Relaxed point defects in HfPb2O6 (P42/mnm)

Each is one defect in a periodic cell, named by the atoms that it adds and removes. Nearby atoms may have rearranged, and its site needn't be the most stable one. Unless it was free, the lattice is the bulk crystal's, which may come from another functional.

One O vacancy (Hf10O59Pb20), relaxed in r2SCAN:
89
Lattice="9.8573 -4.9287 0 4.9287 9.8573 0 4.9287 14.786 10.0461" pbc="T T T"
O 6.401 1.501 0.028
O 11.304 1.463 0.027
O 8.368 3.482 0.007
Hf 4.922 4.94 0.016
O 6.384 6.454 0.015
O 3.491 3.487 0.094
O 13.933 5.915 1.541
O 5.929 9.009 1.542
O 10.781 -0.986 1.571
O 3.932 0.923 1.572
O 8.914 0.956 1.628
O 10.791 3.97 1.616
O 3.988 5.893 1.639
O 8.944 5.879 1.615
Pb 7.433 7.427 1.65
Pb 12.322 7.385 1.649
O 10.802 8.911 1.614
Pb 12.254 2.404 1.724
Pb 7.399 2.492 1.674
O 5.886 4.036 1.65
Pb 2.615 2.618 1.778
Pb 14.78 9.845 3.345
Pb 4.945 9.878 3.327
Pb 9.857 9.861 3.339
O 11.383 1.484 3.45
O 8.341 3.402 3.421
Pb 9.869 4.932 3.356
Pb 4.968 4.993 3.384
O 11.408 6.444 3.393
O 6.472 6.517 3.382
O 3.402 8.349 3.375
O 13.271 8.315 3.37
O 8.339 8.355 3.398
O 6.497 11.397 3.361
O 11.333 11.414 3.388
O 8.369 13.324 3.527
O 10.854 3.961 5.008
O 8.852 5.93 5.006
O 13.81 5.927 5.006
Hf 7.393 7.422 5.033
Hf 12.34 7.413 5.001
O 5.912 8.894 5.011
O 10.865 8.877 5.002
O 8.855 10.834 5.014
O 13.717 10.775 4.994
Hf 12.316 12.302 5.015
O 5.849 13.704 4.997
O 10.875 13.817 5.036
O 8.928 15.836 5.031
Hf 7.362 12.284 5.07
Hf 7.42 17.286 5.087
O 16.244 11.305 6.461
O 11.355 6.455 6.573
O 8.336 8.362 6.633
O 11.388 11.357 6.642
O 8.321 13.25 6.637
O 13.265 13.225 6.618
O 11.397 16.336 6.627
O 13.247 8.316 6.678
Pb 4.861 9.813 6.698
Pb 14.765 9.825 6.654
Pb 9.866 9.851 6.677
O 6.415 11.362 6.676
Pb 9.878 14.779 6.688
Pb 14.743 14.791 6.666
O 8.272 18.16 6.721
Pb 17.152 17.149 8.349
O 8.936 10.797 8.43
Pb 7.401 12.317 8.385
Pb 12.338 12.304 8.375
O 10.852 13.816 8.428
O 15.654 13.961 8.393
O 9.013 15.671 8.398
O 13.806 15.786 8.421
Pb 12.296 17.277 8.383
O 15.725 18.746 8.428
O 10.798 18.806 8.442
O 8.896 20.666 8.446
O 13.933 10.841 8.46
O 5.919 13.918 8.461
Pb 7.166 17.039 8.497
O 8.421 13.305 10.028
O 13.3 13.316 10.043
Hf 9.893 14.797 10.017
Hf 14.741 14.794 10.017
O 18.166 18.164 10.039
Hf 19.527 19.511 10.024
Hf 14.786 19.706 10.042
O 16.314 21.128 10.043
